Relaxed structures from a DFT study of interstitial H near the interface of amorphous Al2O3 on amorphous InGaZn4O7

They can include metastable forms and reference structures, such as a clean host or a free molecule. Learned potentials proposed many of the starting structures, and made any amorphous part.

A periodic cell (Al52Ga11HIn11O155Zn44, charge -1), relaxed in r2SCAN:
274
Lattice="11 0 0 0 11 0 0 0 25.5228" pbc="T T T"
Al 3.606 1.35 0.039
Zn 3.547 4.392 0.048
Zn 0.543 1.327 0.222
O 5.504 3.891 0.172
O 8.545 7.743 0.166
Al 10.663 4.573 0.35
Zn 2.217 6.973 0.396
Zn 5.067 8.622 0.382
Ga 6.63 0.49 0.514
Zn 10.497 7.896 0.456
O 6.987 9.719 0.578
In 7.544 5.8 0.672
O 3.187 8.839 0.789
Zn 8.61 2.284 1.437
O 2.976 5.595 1.44
O 5.992 7.186 1.424
O 3.947 1.867 1.694
O 10.415 1.543 1.845
O 6.866 1.35 2.121
O 7.755 3.964 2.07
O 10.841 4.462 2.138
O 0.861 7.588 2.087
In 7.739 8.439 2.121
In 5.691 3.183 2.285
Zn 4.452 6.5 2.393
Zn 1.343 5.684 2.597
O 8.666 6.577 2.55
Zn 2.349 8.892 2.65
Zn 10.737 10.88 2.824
O 9.537 9.355 2.943
O 1.677 10.682 2.991
Ga 3.048 0.944 3.05
Zn 0.336 2.766 3.173
O 4.865 4.865 3.336
Zn 10.486 7.685 3.549
In 8.952 4.804 3.643
O 3.788 7.895 3.616
O 6.946 9.568 3.651
O 2.169 2.435 3.791
O 4.41 10.97 3.794
Zn 6.321 0.604 3.855
O 5.499 2.494 4.385
Zn 5.258 8.936 4.445
O 1.952 5.444 4.451
Ga 8.644 10.005 4.604
O 10.216 3.353 4.709
In 3.425 3.827 4.698
O 10.283 0.147 4.801
O 0.934 8.365 4.83
Zn 5.742 5.734 4.855
O 9.973 6.273 5.021
Zn 2.607 7.282 5.082
O 7.572 4.998 5.275
Zn 0.993 10.306 5.326
O 7.664 0.414 5.368
O 6.368 7.375 5.566
Zn 4.333 0.555 5.664
In 0.391 4.798 5.771
O 8.949 8.605 5.755
Ga 8.14 6.842 5.914
Zn 9.483 1.551 5.952
O 2.483 0.278 6.146
O 4.667 4.635 6.109
In 6.483 3.208 6.193
O 5.032 9.75 6.192
In 10.763 7.93 6.609
O 1.885 3.586 6.676
O 3.304 7.693 6.818
Zn 6.638 10.779 6.932
O 5.421 1.449 7.017
Zn 1.617 1.648 7.095
O 8.258 2.465 7.144
Zn 5.431 8.158 7.272
Zn 2.958 9.605 7.319
O 0.602 6.16 7.426
O 0.84 9.518 7.351
O 10.788 1.49 7.587
O 8.774 6.885 7.72
Zn 4.705 5.083 7.995
O 6.284 4.014 8.204
Zn 2.381 6.805 8.223
O 6.742 9.516 8.387
Ga 2.014 3.848 8.548
O 5.61 6.721 8.533
Zn 4.3 1.208 8.593
Zn 9.803 2.846 8.583
Zn 0.138 10.793 8.63
Zn 7.13 2.368 8.812
Zn 7.322 5.611 8.851
Zn 10.239 5.731 8.935
O 3.945 10.301 8.854
O 2.649 2.165 8.956
O 3.141 5.153 9.148
In 8.395 8.513 9.195
O 8.81 4.447 9.33
O 0.418 4.043 9.4
O 9.492 10.224 9.434
O 2.307 7.8 9.809
O 5.809 1.401 9.884
O 8.688 2.024 10.119
Zn 5.769 10.252 10.079
O 1.315 0.004 10.15
O 10.375 7.197 10.207
O 7.535 7.047 10.405
Zn 5.546 7.258 10.385
In 2.945 9.638 10.61
Ga 8.762 0.283 10.772
Ga 1.011 7.379 11.012
In 2.234 1.706 11.103
Ga 8.453 3.675 11.109
Zn 3.445 5.142 11.22
O 4.809 8.823 11.226
O 7.335 10.264 11.248
O 6.623 3.887 11.309
Ga 5.455 2.422 11.366
Zn 0.412 4.476 11.362
O 3.851 0.374 11.618
O 3.779 3.229 11.59
Zn 8.947 6.96 11.746
O 9.597 4.985 11.824
O 4.935 6.137 11.94
O 1.683 5.86 12.007
Zn 0.495 10.631 11.963
O 1.21 8.841 12.074
O 0.7 2.761 12.158
O 9.814 0.433 12.26
H 1.667 0.491 12.68
Zn 6.463 5.274 12.733
O 8.45 2.693 12.896
O 9.247 8.493 12.875
Zn 4.724 7.834 12.972
Zn 7.712 9.61 13.014
O 5.719 1.6 13.105
Ga 10.175 2.083 13.162
Al 4.184 0.543 13.332
O 7.938 6.164 13.644
Zn 10.952 8.585 13.648
Zn 9.654 5.334 13.783
Zn 4.286 3.333 13.93
O 3.004 7.55 13.878
Al 1.985 6.103 13.994
Ga 7.104 2.438 14.113
Zn 1.581 2.659 14.133
O 6.292 8.314 14.116
O 3.244 1.702 14.174
O 2.683 4.456 14.209
O 0.22 6.678 14.247
O 6.142 4.068 14.314
O 4.198 10.014 14.293
O 10.504 3.784 14.382
O 0.107 1.346 14.528
O 7.173 10.627 14.609
O 1.18 9.642 14.817
Al 7.559 7.315 14.945
Al 2.817 8.961 14.904
Al 5.742 9.751 15.241
Al 0.321 0.01 15.562
O 7.777 1.885 15.764
O 8.997 7.803 15.895
Al 8.09 0.173 15.976
Al 5.873 4.782 16.028
O 4.332 5.702 15.994
O 1.837 6.035 16.015
O 9.678 10.418 15.972
O 4.55 3.253 16.128
Al 10.739 3.768 16.095
Al 2.96 4.428 16.119
Al 0.193 6.711 16.069
O 1.482 3.252 16.241
O 6.81 6.378 16.235
O 5.288 0.168 16.547
O 10.103 5.419 16.599
O 3.155 8.473 16.559
O 6.302 8.904 16.702
O 7.377 4.158 16.953
Al 9.706 8.958 16.976
O 0.909 0.512 17.064
Al 4.807 1.798 17.078
O 0.314 8.202 17.074
O 9.837 2.857 17.235
Al 3.46 6.488 17.378
Al 1.591 1.997 17.518
Al 7.941 2.545 17.51
Al 8.504 5.408 17.499
O 7.697 0.005 17.727
Al 6.383 7.46 17.782
Al 1.912 8.682 17.808
O 3.262 1.546 17.936
O 3.048 4.722 17.921
Al 6.035 10.247 17.968
O 6.137 2.341 18.187
O 4.982 6.565 18.423
O 7.74 6.608 18.576
O 2.399 7.22 18.613
O 9.459 9.435 18.676
O 1.067 2.939 18.917
O 2.2 10.041 18.856
O 8.756 1.903 19.087
Al 10.167 3.083 19.087
O 9.134 4.581 19.067
O 5.957 8.827 19.083
Al 8.904 0.14 19.23
O 5.059 0.138 19.328
Al 3.301 0.36 19.253
Al 2.483 4.181 19.471
Al 5.712 3.092 19.706
O 6.422 4.687 20.045
O 3.913 3.098 20.102
O 1.113 5.298 20.063
Al 8.158 5.623 20.135
Al 5.165 5.933 20.061
Al 9.984 8.504 20.066
O 0.708 8.411 20.166
O 10.656 0.255 20.269
Al 2.004 6.968 20.325
Al 1.162 10.146 20.43
O 9.322 6.988 20.463
O 3.546 5.577 20.631
Al 5.019 8.641 20.57
O 7.734 10.809 20.561
O 2.426 0.429 20.802
Al 6.08 0.34 20.852
O 10.501 3.039 20.934
O 3.29 8.335 20.983
O 5.885 2.065 21.14
O 5.832 7.151 21.185
Al 0.545 4.367 21.419
O 9.498 9.184 21.648
Al 10.719 1.438 21.664
O 5.283 9.982 21.665
Al 4.239 2.625 21.843
O 2.16 3.762 22.043
O 8.348 5.54 22.018
O 1.812 6.637 22.14
Al 9.009 7.29 22.187
Al 8.386 10.484 22.23
O 0.933 10.065 22.374
O 9.214 1.13 22.528
Al 3.261 5.331 22.503
Al 2.328 0.319 22.594
O 3.943 1.145 22.779
O 4.693 4.077 22.813
Al 2.954 8.063 22.754
O 1.042 1.62 22.932
O 6.82 0.318 23.008
O 10.764 4.808 22.966
O 7.613 7.931 23.003
Al 5.955 7.209 23.079
O 4.191 6.82 23.161
Al 8.931 4.578 23.34
O 10.417 7.486 23.276
O 7.529 3.372 23.399
Al 10.597 9.303 23.383
Al 5.054 10.558 23.391
O 3.243 9.838 23.492
Al 7.882 1.655 23.561
Al 0.803 6.352 23.666
Al 1.623 3.262 23.774
O 8.945 9.942 23.899
Al 6.017 4.212 24.001
O 2.257 5.085 24.089
O 5.735 8.857 24.097
O 6.52 5.873 24.205
O 1.923 7.856 24.235
Al 7.682 8.879 24.556
O 3.007 2.739 24.756
Al 2.104 9.563 25.017
O 5.034 0.408 25.087
O 0.379 3.153 25.113
O 9.054 4.725 25.124
O 0.279 9.528 25.097
O 8.006 1.469 25.285
O 0.32 6.14 25.43
O 2.16 0.323 25.481

A periodic cell (Al52Ga11HIn11O155Zn44, net moment 1 μB), relaxed in r2SCAN:
274
Lattice="11 0 0 0 11 0 0 0 25.5228" pbc="T T T"
Al 3.619 1.35 0.034
Zn 3.558 4.389 0.052
Zn 0.554 1.336 0.202
O 5.51 3.893 0.163
O 8.554 7.746 0.165
Al 10.676 4.574 0.349
Zn 2.226 6.969 0.39
Zn 5.081 8.625 0.387
Ga 6.631 0.49 0.52
Zn 10.504 7.894 0.456
O 6.995 9.72 0.583
In 7.551 5.803 0.678
O 3.198 8.844 0.782
Zn 8.606 2.295 1.421
O 2.985 5.596 1.439
O 5.998 7.195 1.428
O 3.95 1.867 1.689
O 10.415 1.547 1.813
O 6.865 1.355 2.121
O 7.748 3.969 2.055
O 10.851 4.459 2.135
O 0.876 7.592 2.089
In 7.742 8.438 2.132
In 5.695 3.191 2.282
Zn 4.457 6.506 2.393
O 8.669 6.573 2.543
Zn 1.354 5.675 2.597
Zn 2.373 8.886 2.629
Zn 10.689 10.886 2.77
Ga 3.056 0.955 3.045
O 9.546 9.333 2.971
O 1.669 10.677 3.011
Zn 0.326 2.763 3.17
O 4.864 4.868 3.332
Zn 10.508 7.67 3.537
In 8.94 4.801 3.634
O 3.8 7.906 3.625
O 6.967 9.585 3.666
O 2.155 2.415 3.81
O 4.402 10.974 3.816
Zn 6.322 0.62 3.861
O 5.489 2.499 4.39
Zn 5.269 8.958 4.439
O 1.945 5.459 4.462
Ga 8.663 10.008 4.628
O 10.192 3.349 4.71
In 3.424 3.833 4.691
O 10.298 0.161 4.781
Zn 5.752 5.752 4.829
O 0.961 8.404 4.85
O 9.952 6.334 5.026
Zn 2.624 7.279 5.084
Zn 1.088 10.364 5.072
O 7.572 5.007 5.275
O 7.686 0.443 5.364
O 6.375 7.388 5.561
Zn 4.304 0.54 5.691
In 0.367 4.817 5.768
Zn 9.444 1.589 5.896
Ga 8.154 6.856 5.905
O 8.929 8.667 5.88
O 4.667 4.668 6.103
O 2.441 0.224 6.17
In 6.463 3.247 6.179
O 5.066 9.762 6.209
In 10.805 7.991 6.595
O 1.865 3.565 6.662
O 3.288 7.7 6.844
Zn 6.65 10.807 6.908
O 5.408 1.467 7.04
Zn 1.517 1.648 6.982
O 8.222 2.479 7.151
Zn 5.345 8.129 7.215
O 0.59 6.179 7.437
Zn 2.851 9.594 7.376
O 10.724 1.465 7.603
O 0.849 9.409 7.628
O 8.717 6.828 7.74
Zn 4.694 5.133 7.976
O 6.259 4.04 8.231
Zn 2.344 6.806 8.244
Zn 9.727 2.88 8.528
Ga 2 3.828 8.518
O 5.614 6.771 8.543
O 6.771 9.674 8.461
Zn 4.246 1.181 8.559
Zn 0.07 10.834 8.64
Zn 7.018 2.341 8.77
Zn 7.319 5.618 8.828
O 2.596 2.126 8.941
Zn 10.259 5.731 8.92
O 3.872 10.294 8.907
In 8.341 8.488 9.062
O 3.142 5.106 9.153
O 0.419 4.002 9.416
O 8.812 4.476 9.371
O 9.511 10.106 9.697
O 5.694 1.435 9.929
O 2.451 7.656 9.923
O 8.595 2.04 10.08
Zn 5.7 10.246 10.082
O 10.479 7.109 10.283
O 1.166 10.962 10.293
O 7.547 7.108 10.425
Zn 5.542 7.294 10.394
In 2.854 9.599 10.641
Ga 8.551 0.354 10.784
In 2.144 1.7 10.983
Ga 8.445 3.675 11.101
Ga 1.116 7.238 11.081
Zn 3.481 5.156 11.183
Zn 0.399 4.413 11.348
O 4.778 8.851 11.253
Ga 5.405 2.502 11.366
O 6.629 3.891 11.403
Zn 10.771 9.902 11.358
O 7.117 10.483 11.42
O 3.581 0.333 11.712
O 3.726 3.231 11.677
Zn 9.001 6.958 11.708
O 9.608 4.928 11.875
O 4.964 6.143 11.968
O 1.717 5.75 12.091
O 1.21 8.8 12.056
O 9.756 0.332 12.178
O 0.681 2.653 12.157
O 9.402 8.628 12.689
Zn 6.524 5.337 12.761
O 8.461 2.601 12.916
Zn 4.776 7.869 12.971
Zn 7.777 9.639 13.016
Ga 10.16 1.873 13.076
O 5.505 1.732 13.227
Al 4.161 0.493 13.331
O 8.023 6.25 13.629
Zn 0.036 8.591 13.7
Zn 9.699 5.325 13.803
Zn 4.343 3.41 13.899
O 3.056 7.541 13.893
Al 2.045 6.088 14.029
H 2.05 0.777 14.077
O 2.821 1.371 14.089
Ga 7.115 2.422 14.146
Zn 1.417 2.921 14.1
O 6.38 8.386 14.092
O 2.713 4.415 14.225
O 0.285 6.692 14.282
O 4.251 10.005 14.312
O 0.182 1.261 14.43
O 6.234 4.099 14.372
O 10.566 3.809 14.461
O 7.196 10.727 14.593
O 1.27 9.703 14.811
Al 7.624 7.386 14.945
Al 2.878 8.944 14.935
Al 5.809 9.79 15.256
Al 0.314 0.006 15.588
O 7.797 1.922 15.799
O 9.093 7.816 15.844
O 4.309 2.956 15.889
Al 8.103 0.204 16.004
Al 6.055 4.915 16.005
O 4.399 5.522 16.034
O 1.927 6.013 16.028
O 9.676 10.416 15.96
Al 3.012 4.29 16.147
Al 0.284 6.72 16.101
Al 10.765 3.803 16.181
O 6.779 6.509 16.183
O 1.472 3.225 16.275
O 5.301 0.143 16.561
O 3.223 8.45 16.572
O 10.203 5.457 16.697
O 6.455 8.964 16.701
O 7.466 4.245 16.96
Al 9.746 8.959 16.98
O 0.854 0.528 17.095
Al 4.768 1.758 17.06
O 0.379 8.236 17.057
O 9.824 2.9 17.287
Al 3.485 6.391 17.383
Al 7.937 2.577 17.531
Al 1.59 1.979 17.568
Al 8.646 5.392 17.62
O 7.721 0.075 17.751
Al 6.413 7.492 17.779
Al 1.982 8.659 17.831
O 3.093 4.63 17.94
O 3.257 1.516 17.966
Al 6.081 10.275 17.995
O 6.09 2.438 18.103
O 5.016 6.548 18.393
O 7.777 6.619 18.553
O 2.421 7.165 18.599
O 9.466 9.442 18.665
O 2.252 10.032 18.854
O 1.063 2.929 18.951
O 8.728 1.938 19.126
O 5.931 8.828 19.056
Al 10.171 3.075 19.151
O 9.171 4.596 19.162
O 5.118 0.181 19.341
Al 8.929 0.166 19.25
Al 3.349 0.348 19.288
Al 2.497 4.16 19.518
Al 5.711 3.096 19.688
O 6.433 4.691 20.03
Al 5.171 5.932 20.046
O 3.926 3.074 20.121
O 1.114 5.295 20.056
O 0.721 8.412 20.129
Al 9.991 8.516 20.067
Al 8.139 5.644 20.183
O 10.668 0.27 20.254
Al 2.011 6.954 20.32
Al 1.179 10.145 20.425
O 9.306 7.012 20.469
O 3.555 5.564 20.615
Al 5.026 8.636 20.567
O 7.757 10.788 20.56
O 2.44 0.42 20.804
Al 6.121 0.349 20.908
O 10.51 3.034 20.973
O 3.297 8.325 20.965
O 5.934 2.087 21.126
O 5.854 7.147 21.161
Al 0.542 4.385 21.43
Al 10.743 1.429 21.686
O 9.531 9.197 21.651
O 5.286 9.973 21.657
Al 4.296 2.618 21.852
O 2.156 3.78 22.031
O 8.345 5.562 22.036
O 1.819 6.639 22.132
Al 9.023 7.306 22.2
Al 8.405 10.477 22.235
O 0.94 10.073 22.362
O 9.229 1.122 22.53
Al 3.272 5.329 22.502
Al 2.348 0.318 22.596
Al 2.962 8.062 22.746
O 3.977 1.135 22.76
O 4.709 4.083 22.805
O 1.072 1.618 22.937
O 6.823 0.329 22.962
O 10.761 4.838 22.964
O 7.617 7.959 22.99
O 4.206 6.823 23.135
Al 5.969 7.215 23.076
Al 8.937 4.588 23.349
O 10.43 7.498 23.281
O 7.54 3.379 23.392
Al 10.61 9.312 23.389
Al 5.058 10.546 23.392
O 3.249 9.837 23.481
Al 7.889 1.661 23.55
Al 0.812 6.357 23.666
Al 1.647 3.266 23.77
O 8.953 9.947 23.904
Al 6.03 4.222 24.002
O 2.273 5.089 24.084
O 5.741 8.861 24.096
O 6.533 5.884 24.199
O 1.937 7.857 24.229
Al 7.691 8.882 24.564
O 3.034 2.737 24.737
Al 2.114 9.563 25.015
O 5.043 0.404 25.078
O 0.398 3.164 25.097
O 9.065 4.726 25.128
O 0.292 9.53 25.096
O 7.996 1.466 25.272
O 0.333 6.143 25.429
O 2.172 0.324 25.474

A periodic cell (Al52Ga11HIn11O155Zn44, charge -1), relaxed in r2SCAN:
274
Lattice="11 0 0 0 11 0 0 0 25.5228" pbc="T T T"
Al 3.602 1.336 0.029
Zn 3.538 4.374 0.058
Zn 0.537 1.32 0.226
O 5.488 3.874 0.156
O 8.539 7.733 0.162
Al 10.659 4.556 0.345
Zn 2.194 6.972 0.42
Zn 5.06 8.611 0.398
Ga 6.611 0.475 0.521
Zn 10.482 7.876 0.473
O 6.979 9.705 0.587
In 7.53 5.779 0.688
O 3.177 8.841 0.787
Zn 8.591 2.273 1.436
O 2.967 5.58 1.437
O 5.976 7.18 1.422
O 3.93 1.848 1.682
O 10.393 1.516 1.816
O 6.844 1.34 2.119
O 7.715 3.943 2.052
O 10.835 4.439 2.126
O 0.862 7.573 2.075
In 7.727 8.418 2.143
In 5.662 3.166 2.296
Zn 4.444 6.481 2.4
O 8.635 6.539 2.519
Zn 1.338 5.646 2.607
Zn 2.353 8.875 2.656
Zn 10.697 10.869 2.812
O 9.534 9.311 2.985
O 1.661 10.663 3.009
Ga 3.041 0.935 3.053
Zn 0.312 2.744 3.172
O 4.849 4.843 3.344
Zn 10.514 7.659 3.545
In 8.92 4.779 3.628
O 3.789 7.885 3.622
O 6.959 9.558 3.682
Zn 6.338 0.579 3.845
O 2.145 2.41 3.794
O 4.412 10.941 3.777
O 5.438 2.449 4.426
Zn 5.225 8.978 4.438
O 1.919 5.447 4.47
Ga 8.663 9.985 4.65
O 10.166 3.323 4.7
In 3.393 3.826 4.722
O 10.295 0.136 4.803
Zn 5.736 5.758 4.832
O 0.968 8.391 4.826
O 9.927 6.333 5.01
Zn 2.616 7.252 5.09
Zn 1.075 10.348 5.188
O 7.552 4.994 5.267
O 7.679 0.429 5.363
Zn 4.361 0.643 5.632
O 6.377 7.393 5.563
In 0.333 4.803 5.786
Zn 9.444 1.599 5.881
Ga 8.155 6.842 5.903
O 8.924 8.665 5.927
O 2.507 0.303 6.121
O 4.672 4.668 6.11
In 6.465 3.255 6.183
O 5.013 9.784 6.216
In 10.825 8 6.592
O 1.891 3.583 6.662
O 3.308 7.698 6.833
Zn 6.637 10.798 6.905
Zn 1.522 1.667 6.953
O 5.446 1.471 7.074
O 8.223 2.48 7.148
Zn 5.37 8.122 7.205
Zn 2.969 9.64 7.291
O 0.595 6.204 7.445
O 0.895 9.533 7.449
O 10.736 1.486 7.59
O 8.692 6.777 7.74
Zn 4.692 5.126 7.982
Zn 2.367 6.807 8.231
O 6.252 4.028 8.252
O 6.754 9.642 8.442
Zn 9.722 2.892 8.508
Ga 2.002 3.835 8.521
Zn 4.243 1.192 8.557
O 5.605 6.766 8.551
Zn 0.085 10.839 8.602
Zn 7.009 2.314 8.757
Zn 7.312 5.604 8.829
Zn 10.257 5.727 8.907
O 3.884 10.305 8.913
O 2.606 2.139 8.96
In 8.342 8.467 9.025
O 3.145 5.111 9.172
O 0.423 4.006 9.423
O 8.812 4.471 9.385
O 9.522 10.09 9.66
O 5.69 1.422 9.944
O 2.427 7.673 9.905
O 8.595 2.027 10.075
Zn 5.697 10.234 10.066
O 10.477 7.103 10.283
O 1.159 10.949 10.272
O 7.544 7.112 10.426
Zn 5.545 7.294 10.396
In 2.852 9.602 10.626
Ga 8.554 0.331 10.75
In 2.127 1.695 10.976
Ga 8.446 3.664 11.096
Ga 1.117 7.228 11.078
Zn 3.484 5.145 11.185
Zn 0.393 4.41 11.347
O 4.768 8.847 11.257
Zn 10.769 9.874 11.318
Ga 5.407 2.492 11.374
O 6.634 3.876 11.423
O 7.124 10.459 11.398
O 3.547 0.328 11.729
O 3.736 3.23 11.721
Zn 8.999 6.95 11.696
O 9.601 4.923 11.885
O 4.961 6.138 11.976
O 1.716 5.747 12.102
O 1.204 8.791 12.055
O 9.751 0.295 12.158
O 0.665 2.641 12.161
O 9.39 8.607 12.702
Zn 6.524 5.332 12.76
O 8.465 2.585 12.928
Ga 10.15 1.831 13.049
Zn 4.763 7.864 12.968
Zn 7.771 9.63 13.004
O 5.503 1.71 13.238
Al 4.143 0.494 13.34
O 8.011 6.238 13.646
Zn 0.033 8.591 13.69
Zn 9.69 5.326 13.805
Zn 4.329 3.412 13.878
O 3.049 7.536 13.904
Al 2.035 6.083 14.027
H 2.037 0.765 14.072
O 2.802 1.364 14.112
Ga 7.107 2.41 14.145
Zn 1.394 2.918 14.1
O 6.367 8.379 14.094
O 2.697 4.411 14.238
O 0.284 6.7 14.298
O 4.24 10.003 14.317
O 0.15 1.263 14.438
O 6.223 4.086 14.374
O 10.582 3.841 14.482
O 7.193 10.712 14.596
O 1.261 9.707 14.81
Al 7.609 7.381 14.949
Al 2.867 8.945 14.936
Al 5.8 9.781 15.252
Al 0.302 0.005 15.589
O 7.784 1.911 15.807
O 4.298 2.944 15.884
O 9.068 7.811 15.862
Al 8.092 0.194 16.009
Al 6.046 4.906 16
O 4.39 5.507 16.042
O 1.925 6.008 16.047
O 9.668 10.411 15.968
Al 3.006 4.274 16.148
Al 0.285 6.717 16.11
Al 10.767 3.812 16.196
O 6.761 6.503 16.186
O 1.466 3.216 16.288
O 5.293 0.137 16.562
O 3.21 8.457 16.574
O 10.203 5.464 16.724
O 6.427 8.953 16.704
O 7.46 4.243 16.959
Al 9.736 8.953 16.983
O 0.841 0.522 17.098
Al 4.757 1.75 17.056
O 0.371 8.237 17.059
O 9.816 2.904 17.29
Al 3.465 6.372 17.387
Al 7.929 2.577 17.528
Al 1.582 1.97 17.574
Al 8.637 5.39 17.626
O 7.708 0.052 17.754
Al 6.394 7.481 17.779
Al 1.973 8.655 17.832
O 3.084 4.613 17.948
O 3.248 1.504 17.968
Al 6.064 10.263 17.995
O 6.08 2.432 18.101
O 4.997 6.54 18.397
O 7.756 6.609 18.559
O 2.406 7.157 18.6
O 9.457 9.43 18.67
O 2.239 10.024 18.859
O 1.052 2.915 18.959
O 8.717 1.924 19.117
O 5.918 8.817 19.059
Al 8.914 0.152 19.25
Al 10.157 3.066 19.151
O 9.151 4.585 19.167
O 5.106 0.17 19.345
Al 3.338 0.339 19.294
Al 2.484 4.148 19.528
Al 5.696 3.082 19.688
O 6.416 4.677 20.029
Al 5.155 5.918 20.046
O 3.914 3.055 20.123
O 1.096 5.286 20.053
O 0.709 8.402 20.133
Al 9.979 8.504 20.07
Al 8.119 5.635 20.186
O 10.655 0.261 20.254
Al 1.996 6.944 20.321
Al 1.165 10.136 20.431
O 9.293 7 20.47
O 3.539 5.547 20.612
Al 5.013 8.619 20.569
O 7.745 10.777 20.561
O 2.428 0.406 20.81
Al 6.11 0.335 20.917
O 10.49 3.024 20.972
O 3.285 8.308 20.965
O 5.924 2.074 21.125
O 5.842 7.131 21.16
Al 0.522 4.377 21.429
Al 10.728 1.42 21.686
O 9.515 9.185 21.651
O 5.274 9.954 21.658
Al 4.286 2.601 21.854
O 2.137 3.769 22.02
O 8.327 5.552 22.035
O 1.805 6.626 22.13
Al 9.008 7.294 22.201
Al 8.392 10.464 22.238
O 0.922 10.063 22.364
O 9.214 1.11 22.529
Al 3.255 5.312 22.502
Al 2.332 0.305 22.605
Al 2.949 8.044 22.749
O 3.966 1.117 22.756
O 4.695 4.069 22.798
O 1.058 1.61 22.925
O 6.808 0.316 22.955
O 10.739 4.827 22.959
O 7.602 7.95 22.988
O 4.194 6.805 23.129
Al 5.956 7.2 23.08
O 10.418 7.485 23.273
O 7.522 3.365 23.384
Al 8.916 4.578 23.35
Al 10.596 9.297 23.397
Al 5.042 10.524 23.394
O 3.236 9.817 23.474
Al 7.873 1.648 23.552
Al 0.8 6.344 23.671
Al 1.632 3.251 23.767
O 8.937 9.934 23.904
Al 6.011 4.207 24.003
O 2.254 5.07 24.076
O 5.724 8.844 24.099
O 6.521 5.867 24.192
O 1.928 7.836 24.232
Al 7.677 8.868 24.571
O 3.026 2.725 24.724
Al 2.098 9.547 25.017
O 5.026 0.387 25.071
O 0.383 3.145 25.091
O 9.047 4.708 25.124
O 0.278 9.508 25.095
O 7.974 1.452 25.271
O 2.153 0.316 25.434
O 0.313 6.126 25.423
